Relaxed structures: CuZn(110) on Mo2N(100) (anti-anatase structure)

The metal film is strained to fit the substrate, and the learned potential PET-MAD placed it. DFT then relaxed the substrate's upper half and the film's two nearest planes, with the rest of the film rigid.

The substrate's slab alone (32 Mo and 16 N atoms), relaxed in r2SCAN+rVV10:
48
Lattice="0 7.9034 0 -8.4955 0 0 0 0 26.3053" pbc="T T F"
N -6.372 2.104 5.5
N -2.124 2.104 5.5
N -4.247 7.781 5.5
N 0.001 7.781 5.5
Mo -6.37 0.014 5.732
Mo -2.123 0.014 5.732
Mo -4.248 1.969 5.732
Mo 0 1.969 5.732
Mo -6.371 4.14 5.71
Mo -2.123 4.14 5.71
Mo -8.494 5.746 5.711
Mo -4.247 5.746 5.711
Mo -4.248 0.11 7.729
Mo 0 0.11 7.729
Mo -6.372 1.865 7.729
Mo -2.124 1.865 7.729
Mo -4.248 3.841 7.729
Mo 0 3.841 7.729
N -6.372 3.952 7.729
N -2.124 3.952 7.729
N -4.248 5.928 7.729
N 0 5.928 7.729
Mo -6.372 6.038 7.729
Mo -2.124 6.038 7.729
N -4.266 0.023 9.886
N -0.019 0.023 9.886
N -6.353 1.949 9.882
N -2.105 1.949 9.882
Mo -8.485 2.174 9.856
Mo -4.238 2.174 9.856
Mo -6.373 4.042 9.921
Mo -2.126 4.042 9.921
Mo -8.493 5.835 9.919
Mo -4.245 5.835 9.919
Mo -6.381 7.701 9.852
Mo -2.134 7.701 9.852
Mo -8.494 0.207 11.887
Mo -4.246 0.207 11.887
Mo -6.374 1.786 11.881
Mo -2.126 1.786 11.881
Mo -8.492 3.965 11.901
Mo -4.244 3.965 11.901
Mo -6.375 5.924 11.901
Mo -2.127 5.924 11.901
N -6.368 3.823 12.133
N -2.12 3.823 12.133
N -4.251 6.069 12.127
N -0.004 6.069 12.127

The strained film alone (24 Cu and 24 Zn atoms), relaxed in r2SCAN+rVV10:
48
Lattice="0 7.9034 0 -8.4955 0 0 0 0 26.3053" pbc="T T F"
Zn -6.541 3.056 13.916
Zn -3.709 3.056 13.916
Zn -0.877 3.056 13.916
Zn -6.541 7.008 13.916
Zn -3.709 7.008 13.916
Zn -0.877 7.008 13.916
Cu -7.956 1.08 14.232
Cu -5.125 1.08 14.232
Cu -2.293 1.08 14.232
Cu -7.956 5.032 14.232
Cu -5.125 5.032 14.232
Cu -2.293 5.032 14.232
Cu -7.956 3.055 16.183
Cu -5.124 3.055 16.183
Cu -2.292 3.055 16.183
Cu -7.956 7.007 16.183
Cu -5.124 7.007 16.183
Cu -2.292 7.007 16.183
Zn -6.541 1.08 16.288
Zn -3.709 1.08 16.288
Zn -0.877 1.08 16.288
Zn -6.541 5.032 16.288
Zn -3.709 5.032 16.288
Zn -0.877 5.032 16.288
Cu -7.956 1.082 18.348
Cu -5.124 1.082 18.348
Cu -2.292 1.082 18.348
Zn -6.54 3.058 18.348
Zn -3.708 3.058 18.348
Zn -0.876 3.058 18.348
Cu -7.956 5.034 18.348
Cu -5.124 5.034 18.348
Cu -2.292 5.034 18.348
Zn -6.54 7.01 18.348
Zn -3.708 7.01 18.348
Zn -0.876 7.01 18.348
Zn -6.54 1.082 20.403
Zn -3.708 1.082 20.403
Zn -0.876 1.082 20.403
Cu -7.956 3.058 20.403
Cu -5.124 3.058 20.403
Cu -2.292 3.058 20.403
Zn -6.54 5.034 20.403
Zn -3.708 5.034 20.403
Zn -0.876 5.034 20.403
Cu -7.956 7.01 20.403
Cu -5.124 7.01 20.403
Cu -2.292 7.01 20.403
